Relaxed structures: amorphous SiO2/HfO2 with an oxide layer of 75% Be and 25% Nb

Each slab has the added oxide between SiO2 below and HfO2 above. Learned potentials melted, quenched and relaxed it. DFT then relaxed only its middle, for up to 12 steps.

A slab (Be6Hf24Nb2O107Si24), relaxed in r2SCAN:
163
Lattice="10.5 0 0 0 10.5 0 0 0 28" pbc="T T F"
O 3.771 7.743 5.277
O 9.585 5.311 5.38
O 9.465 2.635 5.503
O 9.933 0.17 5.555
O 1.26 6.575 5.554
O 5.697 9.625 5.557
O 1.648 9.165 5.655
O 7.476 1.032 5.918
O 9.752 8.157 5.933
O 6.062 6.858 6.048
Si 2.315 7.725 5.973
Si 10.224 6.617 6.118
Si 5.131 8.196 6.064
Si 9.016 1.282 6.271
O 4.958 1.707 6.254
Si 9.757 3.975 6.309
Si 0.182 9.459 6.271
Si 6.038 0.501 6.38
O 5.662 4.224 6.622
O 0.708 3.971 7.026
Si 4.71 3.021 7.192
O 3.136 3.356 7.22
Si 5.891 5.716 7.222
O 8.655 4.036 7.497
O 2.402 7.455 7.583
O 4.741 8.423 7.635
O 9.818 6.382 7.69
O 0.458 9.829 7.847
O 6.136 0.165 7.94
O 9.345 1.273 7.892
Si 1.774 3.389 8.091
O 4.539 5.926 8.114
O 7.151 5.95 8.211
Si 8.667 5.42 8.331
Si 3.788 7.325 8.39
O 1.317 1.88 8.522
Si 0.189 0.711 8.68
O 5.104 2.772 8.736
O 1.825 4.289 9.449
Si 6.622 0.207 9.458
O 7.263 1.69 9.788
O 8.793 5.12 9.891
O 3.741 7.617 9.925
O 7.417 9.437 10.037
Si 5.718 2.184 10.12
O 5.227 0.59 10.297
O 10.442 0.617 10.26
Be 4.473 8.437 10.872
Si 1.333 4.421 10.992
O 0.29 5.666 11.235
Si 9.194 5.922 11.212
O 8.555 7.421 11.222
Si 7.477 8.619 11.45
O 0.721 2.975 11.472
O 5.615 3.01 11.483
Si 0.44 1.343 11.661
O 5.878 8.222 11.728
O 2.562 4.971 11.93
O 3.603 9.119 11.926
O 1.722 0.54 12.142
O 8.568 5.213 12.514
O 9.633 1.125 12.641
O 7.987 9.525 12.701
Be 2.536 9.955 12.669
Si 5.781 3.443 13.038
O 5.972 5.037 13.048
Si 2.466 5.805 13.326
O 1.468 7.061 13.466
Nb 4.629 8.545 13.479
Si 9.086 10.413 13.547
O 4.5 2.785 13.843
O 7.109 2.952 13.93
O 3.913 6.421 13.896
O 5.456 10.078 13.912
O 10.266 9.465 14.082
O 1.151 2.155 14.249
Be 5.548 6.005 14.198
O 2.87 9.362 14.244
Nb 8.205 4.845 14.289
Be 0.758 3.629 14.404
O 2.022 4.664 14.431
O 6.013 7.671 14.466
O 9.73 3.895 14.616
O 8.214 0.469 14.906
Hf 1.054 8.278 15.031
O 8.916 6.34 15.11
Be 7.221 1.98 15.205
Si 4.448 2.171 15.342
O 6.386 5.312 15.412
O 3.135 1.126 15.693
O 5.805 1.371 15.671
Si 1.544 1.755 15.713
Hf 6.505 9.614 15.654
Be 3.289 9.879 15.81
O 1.143 6.455 16.158
O 4.147 3.414 16.366
Hf 2.715 5.295 16.379
O 0.549 0.759 16.526
O 1.432 3.182 16.513
O 4.71 9.461 16.507
O 7.918 2.579 16.589
O 2.255 8.964 16.584
O 7.39 7.97 16.721
O 10.255 8.467 16.69
O 4.139 6.648 16.876
Hf 9.679 6.498 17.021
Hf 6.154 6.291 17.135
Hf 9.133 0.981 17.152
O 7.385 10.431 17.354
O 7.974 5.387 17.609
O 10.466 5.07 18.103
Hf 7.523 3.57 18.348
O 2.675 4.686 18.26
Hf 3.862 8.54 18.276
O 5.727 4.715 18.367
Hf 0.942 9.115 18.378
Hf 4.231 3.274 18.463
Hf 0.917 3.484 18.464
Hf 7.911 8.848 18.507
O 9.575 10.166 18.644
O 9.451 2.402 18.681
O 2.647 10.037 18.749
O 5.932 7.779 18.812
O 2.539 2.231 18.933
O 5.977 2.243 18.86
O 2.259 7.501 18.869
O 9.387 7.506 18.87
O 0.699 3.431 20.527
O 4.205 3.43 20.521
O 7.703 3.431 20.524
O 0.704 8.681 20.537
O 4.206 8.682 20.538
O 7.707 8.684 20.539
O 0.703 0.904 20.725
O 4.204 0.902 20.724
O 7.704 0.903 20.732
O 0.705 6.155 20.725
O 4.205 6.156 20.721
O 7.704 6.158 20.726
Hf 2.454 2.02 21.008
Hf 5.954 2.018 21.009
Hf 9.453 2.021 21.013
Hf 2.455 7.273 21.018
Hf 5.955 7.273 21.017
Hf 9.455 7.274 21.019
Hf 0.704 4.684 22.111
Hf 4.204 4.683 22.106
Hf 7.702 4.682 22.11
Hf 0.704 9.938 22.12
Hf 4.203 9.937 22.121
Hf 7.704 9.935 22.124
O 2.454 0.587 22.542
O 5.95 0.584 22.545
O 9.455 0.586 22.546
O 2.455 3.391 22.477
O 5.953 3.389 22.478
O 9.45 3.391 22.485
O 2.456 5.831 22.539
O 5.952 5.83 22.539
O 9.454 5.831 22.539
O 2.454 8.643 22.491
O 5.955 8.641 22.493
O 9.457 8.643 22.495

A slab (Be6Hf24Nb2O107Si24), relaxed in r2SCAN:
163
Lattice="10.5 0 0 0 10.5 0 0 0 28" pbc="T T F"
O 0.125 0.099 5.15
O 0.422 7.996 5.208
O 2.744 9.601 5.357
O 8.546 9.056 5.454
O 8.246 1.367 5.575
Si 1.164 9.407 5.616
O 8.871 6.288 5.717
O 7.656 3.997 5.759
Si 9.131 0.048 5.857
Si 9.46 7.758 5.938
O 4.395 0.877 6.307
O 6.388 6.367 6.294
O 4.925 8.612 6.372
Si 7.702 5.45 6.493
Si 3.871 9.848 6.542
Si 7.792 2.586 6.564
O 3.899 6.18 7.015
O 3.931 3.467 7.118
Si 5.206 7.167 7.055
O 6.352 2.299 7.218
O 1.158 9.436 7.228
Si 4.771 2.083 7.35
O 9.299 10.493 7.487
O 9.624 7.905 7.573
O 8.867 2.793 7.776
Si 3.706 4.853 7.95
Si 10.282 9.322 8.034
O 7.91 5.144 8.099
O 3.472 9.816 8.13
O 2.251 5.004 8.649
O 5.641 7.363 8.62
O 4.45 1.598 8.863
Si 8.786 3.986 8.886
O 10.377 4.239 9.077
O 4.746 5.017 9.23
Si 3.615 0.25 9.418
O 10.421 9.337 9.711
Si 1.287 4.419 9.836
Si 5.48 6.348 9.832
O 2.067 0.308 9.959
O 7.885 10.094 10.097
O 8.134 3.739 10.32
O 2.214 3.24 10.473
O 6.893 5.978 10.463
Be 8.982 9.155 10.563
O 4.512 10.372 10.681
Si 1.26 9.659 10.797
O 4.73 7.295 10.914
O 1.959 8.272 11.085
Be 4.973 1.226 11.206
O 0.796 5.116 11.247
Si 7.633 4.892 11.37
Si 7.463 0.284 11.468
O 6.417 1.499 11.561
O 8.847 8.293 11.801
O 4.243 2.395 11.911
Si 2.752 3.005 11.998
O 8.884 5.64 12.122
Si 5.299 8.193 12.143
O 6.541 9.448 12.243
O 0.734 10.251 12.199
O 8.726 0.608 12.348
Be 2.57 7.884 12.415
O 6.782 4.252 12.535
Si 10.256 4.811 12.462
O 1.737 2.03 12.717
O 6.428 7.216 12.838
O 9.565 3.392 12.898
Si 7.69 8.271 12.879
O 3.946 8.524 12.917
O 2.918 4.3 12.979
Be 9.066 1.729 13.338
Hf 5.829 2.612 13.433
Si 1.164 0.711 13.452
O 2.187 7.085 13.702
O 0.385 5.288 13.871
O 7.705 2.195 14.041
O 5.122 1.05 14.301
O 10.386 1.318 14.324
O 2.216 0.049 14.433
O 8.04 8.475 14.424
Hf 8.13 4.118 14.453
Nb 2.224 5.253 14.52
O 6.086 3.946 14.939
O 4.212 5.981 14.872
Hf 3.624 7.94 15.016
O 5.265 9.034 15.035
O 7.636 5.965 15.174
Si 5.388 0.054 15.529
O 1.792 3.675 15.665
Si 7.86 7.496 15.726
Be 2.433 10.439 15.976
O 9.162 3.564 16.082
O 2.182 8.79 16.204
O 6.771 0.345 16.31
Hf 0.235 2.175 16.258
Hf 5.707 5.511 16.322
O 2.032 6.139 16.289
O 4.03 0.286 16.483
O 9.204 7.693 16.54
O 6.588 7.453 16.762
O 1.513 0.752 16.99
O 4.135 4.308 17.128
O 4.063 7.455 17.055
O 9.549 0.779 17.27
O 6.905 4.144 17.441
Be 0.326 10.448 17.649
Hf 2.099 4.612 17.679
Nb 2.089 7.733 17.839
O 0.403 3.503 17.916
Hf 7.534 0.539 18.127
Hf 8.842 4.044 18.16
O 0.663 6.477 18.216
O 0.609 9.029 18.26
O 5.804 1.821 18.436
Hf 4.186 0.635 18.479
Hf 9.508 7.675 18.482
O 5.642 5.856 18.626
Hf 5.22 7.804 18.607
O 5.8 9.758 18.584
Hf 5.239 3.787 18.692
O 3.325 2.504 18.908
O 8.55 5.894 18.923
O 2.933 6.031 18.924
O 3.237 9.118 18.889
O 8.337 9.306 18.937
O 8.256 2.361 18.974
O 4.389 0.618 20.586
O 9.642 0.619 20.598
O 4.39 4.125 20.591
O 9.641 4.121 20.599
O 4.389 7.617 20.588
O 9.642 7.616 20.598
O 1.863 0.618 20.784
O 7.114 0.619 20.788
O 1.86 4.121 20.778
O 7.115 4.12 20.788
O 1.859 7.615 20.784
O 7.114 7.619 20.79
Hf 2.979 2.37 21.066
Hf 8.232 2.369 21.078
Hf 2.98 5.869 21.07
Hf 8.232 5.871 21.082
Hf 2.978 9.367 21.068
Hf 8.23 9.369 21.08
Hf 0.397 0.617 22.179
Hf 5.64 0.618 22.172
Hf 0.398 4.118 22.179
Hf 5.644 4.119 22.175
Hf 0.395 7.616 22.182
Hf 5.639 7.618 22.176
O 4.347 2.37 22.54
O 4.346 5.878 22.549
O 4.346 9.37 22.541
O 1.544 2.371 22.595
O 6.788 2.369 22.599
O 9.601 2.369 22.553
O 1.544 5.864 22.602
O 6.787 5.867 22.604
O 9.599 5.874 22.558
O 1.545 9.365 22.601
O 6.788 9.369 22.604
O 9.603 9.37 22.551

A slab (Be6Hf24Nb2O107Si24), relaxed in r2SCAN:
163
Lattice="10.5 0 0 0 10.5 0 0 0 28" pbc="T T F"
O 7.008 1.477 5.366
O 7.602 4.289 5.399
O 7.91 9.407 5.451
O 3.692 1.853 5.566
O 8.846 6.849 5.624
O 3.615 4.779 5.666
O 2.352 7.379 5.742
O 5.194 10.15 5.77
O 0.074 8.82 5.974
Si 6.789 10.482 6.01
Si 7.038 2.917 6.136
O 2.514 9.981 6.068
Si 9.007 8.393 6.177
Si 3.836 0.393 6.32
Si 3.943 3.288 6.321
Si 7.943 5.652 6.271
Si 2.973 6.073 6.489
Si 1.629 8.667 6.462
O 6.534 6.389 6.583
O 5.534 3.272 6.676
O 1.665 5.462 7.24
O 8.116 2.613 7.302
O 4.109 6.675 7.495
O 2.869 3.189 7.55
O 8.678 5.124 7.635
O 6.96 10.434 7.631
O 8.649 8.45 7.775
O 3.984 0.674 7.925
O 0.127 3.354 7.854
Si 5.672 6.67 7.915
Si 1.584 4.051 8.018
Si 9.042 3.619 8.149
O 1.655 8.47 8.088
O 6.181 8.06 8.61
Si 7.398 9.168 8.551
O 5.913 5.393 8.883
Si 3.769 0.458 9.535
Si 1.448 9.14 9.54
O 2.198 0.098 9.626
O 1.454 4.416 9.604
O 9.268 3.605 9.793
O 7.652 9.53 10.05
O 10.476 9.475 10.145
O 4.373 1.793 10.25
O 6.455 3.373 10.275
Si 6.229 4.966 10.409
O 2.127 7.989 10.426
Si 0.106 4.295 10.519
O 4.448 9.809 10.507
O 7.493 5.723 11.022
O 10.021 5.739 11.018
Si 5.716 2.193 11.082
O 6.793 1.051 11.37
O 5.075 5.225 11.55
Si 7.345 10.041 11.53
Si 10.375 9.962 11.726
O 0.341 0.962 11.909
O 0.745 3.635 11.874
Si 8.749 5.768 12.024
Si 2.03 7.8 12.03
Si 4.498 9.414 12.109
O 8.798 9.896 12.22
O 6.133 9.264 12.339
Be 0.878 2.201 12.484
O 5.278 2.804 12.534
O 1.63 6.373 12.499
O 3.6 8.123 12.484
O 0.91 8.933 12.508
Be 1.583 4.893 12.728
Si 4.69 4.31 12.828
O 3.089 4.31 12.971
O 8.92 4.479 13.041
O 8.53 7.062 12.99
O 3.764 0.024 13.114
O 1.735 2.099 13.825
O 0.905 4.661 14.254
Si 9.794 4.43 14.446
O 5.212 4.519 14.385
Nb 2.62 0.618 14.543
O 7.306 1.4 14.597
Be 7.268 10.32 14.783
Nb 8.214 7.377 14.87
O 8.52 9.311 14.883
O 3.939 2.203 15.008
Hf 2.682 3.832 14.957
O 1.061 10.22 15.022
O 9.739 2.93 15.112
O 9.187 5.73 15.229
O 5.912 9.737 15.184
Hf 5.892 2.658 15.36
O 6.538 6.892 15.402
Be 8.437 2.069 15.494
O 3.192 5.196 16.326
O 3.232 0.272 16.416
O 7.631 3.2 16.372
Hf 10.218 9.618 16.549
O 8.917 0.948 16.63
O 1.825 3 16.563
Hf 5.109 5.943 16.692
O 9.045 7.817 16.691
Hf 4.995 9.741 16.835
O 4.192 7.81 16.862
O 5.378 3.924 17.032
O 5.758 1.286 17.069
Hf 10.419 2.473 17.244
O 1.174 8.481 17.287
O 9.788 4.386 17.471
O 0.722 0.571 17.607
Be 5.34 2.629 18.003
Be 10.339 5.678 18.048
O 6.732 6.087 17.965
O 6.572 9.455 18.108
Hf 7.781 4.23 18.183
Hf 2.534 4.297 18.234
Hf 2.639 7.68 18.241
Hf 7.598 0.898 18.306
Hf 2.506 0.995 18.307
O 1.334 5.931 18.307
Hf 7.911 7.853 18.333
O 3.894 2.555 18.673
O 3.933 5.945 18.68
O 3.576 9.646 18.726
O 9.075 9.601 18.66
O 9.048 2.4 18.777
O 1.306 2.716 18.837
O 9.149 6.239 18.845
O 6.622 2.65 18.888
O 2.683 0.839 20.404
O 7.933 0.821 20.403
O 2.684 4.333 20.397
O 7.933 4.322 20.398
O 2.683 7.841 20.4
O 7.933 7.825 20.401
O 5.213 0.83 20.596
O 10.463 0.832 20.599
O 5.212 4.33 20.593
O 10.463 4.329 20.599
O 5.212 7.833 20.595
O 10.461 7.834 20.6
Hf 4.097 2.58 20.882
Hf 9.348 2.579 20.885
Hf 4.101 6.081 20.879
Hf 9.351 6.079 20.884
Hf 4.096 9.582 20.886
Hf 9.346 9.582 20.888
Hf 1.433 0.835 21.99
Hf 6.682 0.825 21.987
Hf 1.438 4.332 21.985
Hf 6.685 4.324 21.983
Hf 1.435 7.835 21.987
Hf 6.684 7.825 21.986
O 0.288 2.584 22.415
O 2.731 2.588 22.359
O 5.536 2.578 22.41
O 7.978 2.573 22.356
O 0.293 6.084 22.41
O 2.734 6.085 22.351
O 5.54 6.078 22.407
O 7.982 6.069 22.356
O 0.286 9.587 22.416
O 2.729 9.586 22.361
O 5.535 9.578 22.414
O 7.978 9.57 22.362

A slab (Be6Hf24Nb2O107Si24), relaxed in r2SCAN:
163
Lattice="10.5 0 0 0 10.5 0 0 0 28" pbc="T T F"
O 9.705 2.914 5.243
O 0.666 5.363 5.161
O 2.442 7.147 5.53
O 4.953 0.424 5.601
O 10.183 0.298 5.67
O 7.594 1.298 5.681
O 0.193 8.203 5.767
O 2.316 9.972 5.767
Si 9.18 1.547 6.019
Si 10.303 4.247 5.976
O 4.221 5.457 6.009
Si 0.956 6.766 5.984
O 5.508 2.968 6.136
O 4.506 8.368 6.229
Si 0.749 9.684 6.233
Si 6.073 1.426 6.283
O 6.653 5.391 6.274
Si 3.874 9.891 6.304
O 9.153 5.271 6.435
Si 3.725 6.947 6.466
Si 5.353 4.503 6.653
O 0.578 3.699 7.297
Si 7.882 5.614 7.279
O 9.308 1.839 7.618
O 0.909 6.389 7.583
O 6.154 0.969 7.849
O 7.91 7.113 7.93
O 0.769 9.697 7.866
O 3.804 10.355 7.868
O 3.369 6.848 8.063
O 5.13 4.514 8.274
Si 10.492 2.656 8.393
O 7.689 4.542 8.501
Si 4.909 0.551 8.818
O 1.204 1.643 8.771
Si 2.011 6.292 8.769
Si 0.821 0.109 9.174
Si 6.318 4.679 9.352
O 2.203 4.832 9.443
O 4.32 1.873 9.573
Si 7.615 7.117 9.566
O 9.908 3.411 9.675
O 9.83 0.119 9.85
O 6.293 6.199 9.903
O 1.47 7.233 9.987
O 7.368 8.625 9.952
O 5.524 10.28 10.112
O 1.883 10.102 10.252
O 6.255 3.523 10.469
O 8.761 6.522 10.533
Si 4.889 2.717 10.822
Si 2.376 4.464 11.021
Si 6.653 9.567 11.028
Si 10.15 3.297 11.27
O 3.791 3.785 11.267
Si 9.456 0.355 11.41
O 1.247 3.416 11.491
Si 1.503 7.129 11.62
O 7.908 10.406 11.687
O 9.5 1.925 11.778
O 2.382 5.801 11.927
Si 1.759 9.996 11.879
O 9.382 4.476 12.028
Si 9.176 6.08 12.045
O 5.197 1.964 12.243
O 2.141 8.461 12.241
O 5.92 8.806 12.246
O 0.05 6.888 12.293
O 0.154 10.16 12.26
O 2.725 0.587 12.492
Be 3.751 1.58 12.895
Be 6.266 2.801 13.235
O 8.139 6.309 13.258
O 7.413 1.991 13.82
Si 5.559 8.813 13.838
O 5.944 4.166 13.915
O 0.316 2.719 14.141
O 4.035 9.133 14.235
O 3.658 2.117 14.322
Be 7.491 0.505 14.36
O 6.051 7.392 14.488
O 6.221 10.173 14.497
Nb 7.168 5.899 14.92
Hf 9 2.498 15.009
O 8.829 0.387 15.109
Hf 4.131 0.215 15.448
Hf 1.662 2.5 15.435
O 2.698 4.31 15.425
O 8.699 4.547 15.41
Hf 4.602 3.799 15.452
O 2.272 0.509 15.953
O 6.078 5.015 16.286
O 7.997 6.816 16.389
O 10.483 1.85 16.577
O 4.62 2.114 16.56
O 7.854 2.203 16.692
O 3.478 6.864 16.758
O 0.746 4.142 16.948
O 0.642 6.647 16.933
Hf 9.516 5.437 17.139
O 4.553 9.732 17.112
Hf 9.18 0.162 17.161
O 0.466 9.703 17.203
O 7.342 9.731 17.323
Nb 2.337 5.527 17.423
Be 1.868 0.018 17.505
O 4.086 4.452 17.52
Be 5.577 5.205 17.832
Be 5.883 10.264 17.961
O 2.205 1.54 18.227
O 5.77 6.716 18.328
Hf 7.486 7.955 18.406
Hf 4.05 8.052 18.36
Hf 4.03 2.585 18.476
Hf 0.435 2.709 18.466
Hf 0.492 8.085 18.455
Hf 7.41 2.466 18.563
O 9.223 6.791 18.614
O 5.776 1.268 18.656
O 9.235 4.06 18.702
O 9.255 1.436 18.793
O 2.334 9.316 18.751
O 5.989 3.974 18.871
O 2.277 6.711 18.905
O 9.248 9.23 18.92
O 2.199 4.004 18.963
O 5.772 9.124 19.064
O 0.533 2.855 20.593
O 4.035 2.852 20.588
O 7.534 2.856 20.587
O 0.541 8.105 20.575
O 4.035 8.104 20.586
O 7.535 8.106 20.578
O 0.539 0.135 20.772
O 4.04 0.131 20.784
O 7.537 0.133 20.779
O 0.541 5.38 20.777
O 4.038 5.38 20.778
O 7.538 5.383 20.776
Hf 2.289 4.264 21.072
Hf 5.788 4.266 21.067
Hf 9.287 4.268 21.072
Hf 2.288 9.517 21.064
Hf 5.789 9.518 21.069
Hf 9.288 9.521 21.058
Hf 0.537 1.6 22.173
Hf 4.039 1.603 22.173
Hf 7.538 1.604 22.172
Hf 0.541 6.857 22.161
Hf 4.04 6.851 22.168
Hf 7.539 6.856 22.164
O 2.288 2.897 22.547
O 5.786 2.897 22.542
O 9.281 2.9 22.549
O 2.283 8.149 22.538
O 5.791 8.146 22.541
O 9.289 8.151 22.528
O 2.284 0.454 22.592
O 5.791 0.454 22.6
O 9.29 0.456 22.589
O 2.29 5.706 22.593
O 5.789 5.704 22.592
O 9.29 5.711 22.591

A slab (Be6Hf24Nb2O107Si24), relaxed in r2SCAN:
163
Lattice="10.5 0 0 0 10.5 0 0 0 28" pbc="T T F"
O 9.567 7.525 5.072
O 6.724 8.22 5.051
O 1.742 6.793 5.528
O 4.538 7.1 5.572
Si 8.147 7.855 5.84
Si 5.357 8.448 5.989
Si 0.199 6.823 6.051
O 7.968 3.675 6.221
O 10.166 5.298 6.3
Si 3.17 6.574 6.301
O 4.016 9.436 6.332
O 6.979 1.038 6.513
O 5.403 3.307 6.501
O 3.407 5.007 6.552
O 8.493 9.266 6.622
O 7.877 6.436 6.685
Si 6.842 2.643 6.849
Si 8.683 5.002 6.907
O 6.141 8.973 7.346
Si 7.304 10.127 7.334
Si 4.506 4.257 7.468
O 0.11 7.643 7.453
O 3.148 7.397 7.705
Si 3.329 9.028 7.78
O 1.824 9.548 8.029
O 5.345 5.358 8.381
O 6.963 2.756 8.459
O 3.683 3.305 8.479
O 8.854 4.557 8.48
Si 0.592 8.653 8.617
O 7.638 0.006 8.861
O 9.391 1.949 9.106
O 4.172 9.455 9.096
O 10.077 9.801 9.1
Si 8.36 3.208 9.227
Si 9.039 0.422 9.558
O 0.687 7.686 9.91
Si 5.51 5.596 9.97
Si 3.374 3.564 10.081
O 5.018 7.156 10.088
O 2.761 2.077 10.446
Si 4.934 8.735 10.357
O 7.006 5.575 10.524
O 4.766 4.271 10.602
O 8.411 3.324 10.846
O 6.076 9.84 10.758
O 2.338 4.58 10.869
O 8.956 0.701 11.162
O 9.304 6.299 11.446
Si 0.074 7.314 11.38
Si 1.781 1.632 11.649
O 1.232 0.147 11.757
Si 9.199 2.216 11.768
O 0.379 2.569 11.835
Si 7.742 6.09 11.892
O 4.497 8.722 12.031
O 1.325 6.671 12.122
Si 2.416 5.52 12.25
O 10.168 8.643 12.193
Si 5.626 10.039 12.329
O 7.057 7.426 12.394
O 3.854 6.12 12.548
O 4.614 0.728 12.652
Be 4.559 7.38 12.925
O 2.514 2.204 12.996
O 6.021 2.736 13.003
Si 0.491 9.799 13.011
O 7.492 5.009 13.105
O 8.618 2.341 13.223
Be 1.276 3.179 13.315
O 6.851 9.798 13.358
O 1.852 4.629 13.526
O 9.734 0.007 13.83
Be 6.903 8.095 13.786
Nb 4.393 2.229 13.921
Si 6.712 3.873 13.943
O 1.699 9.349 13.912
Be 8.399 9.692 13.866
O 5.378 7.639 14.255
O 0.444 2.903 14.553
O 5.212 4.155 14.697
O 8.277 8.344 14.702
O 4.866 1.138 15.24
Hf 9.154 2.265 15.155
O 7.548 3.449 15.261
Be 2.057 8.927 15.331
O 0.149 6.33 15.4
O 3.057 2.79 15.526
Hf 0.977 4.613 15.541
O 3.029 7.67 15.572
Si 4.615 7.622 15.707
Hf 9.589 7.849 16.139
Be 5.199 4.658 16.15
O 0.686 9.044 16.283
O 2.875 10.175 16.417
O 9.797 3.827 16.539
O 5.098 6.198 16.463
O 8.838 0.949 16.574
O 5.298 8.812 16.565
Nb 3.41 1.419 16.775
O 1.844 4.654 17.359
O 1.513 1.445 17.523
O 8.855 6.298 17.501
O 5.368 4.027 17.564
O 5.196 0.928 17.687
O 8.774 8.927 17.765
Hf 1.481 9.735 18.043
Hf 8.892 4.147 18.287
Hf 5.175 9.387 18.398
Hf 8.731 0.739 18.489
O 3.71 7.416 18.471
O 0.812 7.86 18.542
O 3.45 2.454 18.573
O 7.52 2.554 18.574
Hf 5.208 5.966 18.553
Hf 1.987 6.347 18.651
Hf 1.473 3.057 18.759
O 6.366 7.698 18.778
Hf 5.525 2.464 18.85
O 10.04 2.507 18.852
Hf 8.298 7.468 18.942
O 3.346 10.01 19.113
O 0.157 4.946 19.205
O 7.14 5.209 19.194
O 6.954 10.319 19.203
O 10.468 10.384 19.189
O 3.516 5.011 19.287
O 1.745 1.156 20.804
O 5.257 1.158 20.801
O 8.75 1.163 20.801
O 1.754 6.406 20.796
O 5.249 6.408 20.798
O 8.749 6.411 20.796
O 1.751 3.877 20.992
O 5.25 3.879 20.988
O 8.75 3.884 20.996
O 1.748 9.129 20.993
O 5.25 9.13 20.998
O 8.749 9.134 20.992
Hf 0.001 4.995 21.279
Hf 3.5 4.995 21.279
Hf 6.999 4.997 21.279
Hf -0.001 10.249 21.285
Hf 3.499 10.243 21.284
Hf 7 10.249 21.286
Hf 1.749 2.41 22.387
Hf 5.251 2.411 22.383
Hf 8.75 2.411 22.387
Hf 1.748 7.656 22.382
Hf 5.249 7.658 22.385
Hf 8.748 7.661 22.381
O 3.502 1.114 22.753
O 7.004 1.116 22.761
O 10.497 1.115 22.762
O 0.001 3.558 22.81
O 3.501 3.556 22.809
O 6.997 3.559 22.808
O 0.002 6.365 22.75
O 3.5 6.362 22.754
O 6.999 6.365 22.753
O 3.496 8.805 22.812
O 7 8.807 22.811
O 10.498 8.806 22.809

A slab (Be6Hf24Nb2O107Si24), relaxed in r2SCAN:
163
Lattice="10.5 0 0 0 10.5 0 0 0 28" pbc="T T F"
O 8.241 4.316 5.107
O 5.349 4.508 5.24
O 0.232 5.026 5.226
O 10.277 2.437 5.629
O 2.716 5.594 5.64
O 0.695 7.567 5.697
Si 9.689 3.949 5.813
Si 6.854 4.629 5.922
O 0.072 10.287 5.875
Si 1.188 6.043 6.044
O 8.18 1.117 6.069
O 2.595 9.152 6.056
Si 3.985 4.705 6.166
O 5.634 1.477 6.289
Si 9.772 1.103 6.427
O 3.477 3.138 6.404
O 6.851 6.189 6.432
Si 0.996 9.025 6.364
O 5.046 8.304 6.868
Si 7.044 1.832 6.984
Si 4.295 1.884 7.101
O 6.988 3.467 7.073
Si 3.743 9.258 7.205
O 3.729 0.395 7.419
O 9.613 4.097 7.44
O 4.532 5.652 7.416
Si 5.669 6.847 7.371
O 0.929 5.877 7.655
O 0.747 9.041 7.974
O 9.845 1.242 8.079
O 7.288 1.22 8.48
O 4.702 2.615 8.486
Si 10.188 5.199 8.478
O 3.22 8.6 8.598
O 8.946 6.193 8.763
O 6.398 7.083 8.796
Si 8.703 1.481 9.239
Si 1.771 8.796 9.264
Si 7.7 6.647 9.67
O 0.226 4.561 9.806
Si 4.428 2.874 10.047
O 8.49 3.031 10.008
O 5.587 4.05 10.17
O 1.425 7.526 10.254
O 1.97 10.04 10.267
O 9.123 0.575 10.493
O 2.955 3.144 10.581
O 7.971 7.914 10.621
Be 9.993 3.668 10.678
Si 7.084 3.888 10.716
O 7.617 5.389 10.739
O 5.106 1.621 10.842
Be 1.857 2.542 11.477
Si 1.044 7.442 11.826
O 0.293 3.164 11.876
Si 2.316 10.222 11.87
O 10 7.001 11.966
Si 8.668 0.323 12.053
O 7.064 0.442 12.08
Si 6.041 1.683 12.146
O 6.939 3.063 12.098
Si 8.617 7.84 12.108
O 1.883 1.208 12.17
O 1.24 9.01 12.474
O 9.014 9.342 12.516
O 3.72 9.822 12.522
O 9.354 1.35 13.073
O 1.829 6.721 13.053
O 7.59 7.18 13.142
O 5.125 1.466 13.435
Si 10.207 2.698 13.356
Be 4.675 10.378 13.551
Be 1.25 8.276 13.938
O 9.23 3.851 13.978
O 0.932 2.514 14.348
O 3.583 4.694 14.506
Si 7.029 6.996 14.653
O 10.356 8.073 14.686
O 5.46 7.353 14.874
O 2.442 8.295 14.889
O 5.466 10.057 14.871
O 7.078 2.728 14.958
O 7.342 5.426 15.04
Nb 2.763 6.285 14.962
Si 8.085 3.963 15.141
Hf 5.573 1.53 15.53
Hf 2.33 3.266 15.493
O 1.279 5.338 15.511
O 3.636 1.788 15.621
O 7.71 8.196 15.601
Be 2.322 9.252 16.059
Nb 9.768 8.376 16.353
Hf 5.632 8.727 16.479
O 0.903 9.722 16.515
O 8.783 3.933 16.661
O 3.458 6.511 16.783
O 3.649 9.466 16.806
O 9.046 10.15 16.998
O 3.513 3.82 17.128
O 8.972 6.708 17.15
O 1.021 3.357 17.158
O 6.012 0.399 17.272
O 6.027 3.089 17.337
O 6.045 6.782 17.31
O 0.802 7.223 17.297
Hf 0.073 5.244 17.39
Hf 5.137 5.009 17.537
Be 5.69 1.81 18.276
O 6.854 8.728 18.4
Hf 0.296 10.43 18.355
O 1.836 1.247 18.536
Hf 7.952 3.401 18.571
Hf 7.64 6.863 18.62
Hf 2.528 7.128 18.607
Hf 3.385 10.332 18.624
Hf 7.803 10.453 18.631
Hf 2.436 3.338 18.661
O 1.555 5.259 18.793
O 6.787 5.009 18.858
O 1.748 9.058 18.888
O 9.482 1.453 19.01
O 4.288 1.693 19.032
O 9.371 4.955 19.053
O 4.085 5.234 19.145
O 4.183 8.504 19.125
O 9.463 8.919 19.091
O 6.957 1.725 19.171
O 2.974 3.402 20.724
O 8.223 3.396 20.725
O 2.972 6.897 20.724
O 8.222 6.9 20.724
O 2.971 10.396 20.723
O 8.222 10.399 20.725
O 0.253 3.397 20.92
O 5.501 3.397 20.922
O 0.251 6.893 20.921
O 5.501 6.899 20.919
O 0.249 10.396 20.921
O 5.502 10.398 20.921
Hf 4.39 1.647 21.205
Hf 9.638 1.647 21.207
Hf 4.387 5.148 21.207
Hf 9.638 5.145 21.207
Hf 4.387 8.649 21.206
Hf 9.637 8.645 21.206
Hf 1.725 3.397 22.31
Hf 6.975 3.397 22.311
Hf 1.725 6.894 22.31
Hf 6.973 6.898 22.309
Hf 1.724 10.395 22.308
Hf 6.976 10.397 22.312
O 0.58 1.647 22.733
O 3.022 1.649 22.676
O 5.83 1.647 22.736
O 8.272 1.65 22.682
O 0.578 5.145 22.737
O 5.828 5.149 22.734
O 8.269 5.148 22.679
O 3.021 5.15 22.683
O 0.581 8.645 22.731
O 3.022 8.647 22.681
O 5.83 8.65 22.733
O 8.273 8.648 22.683
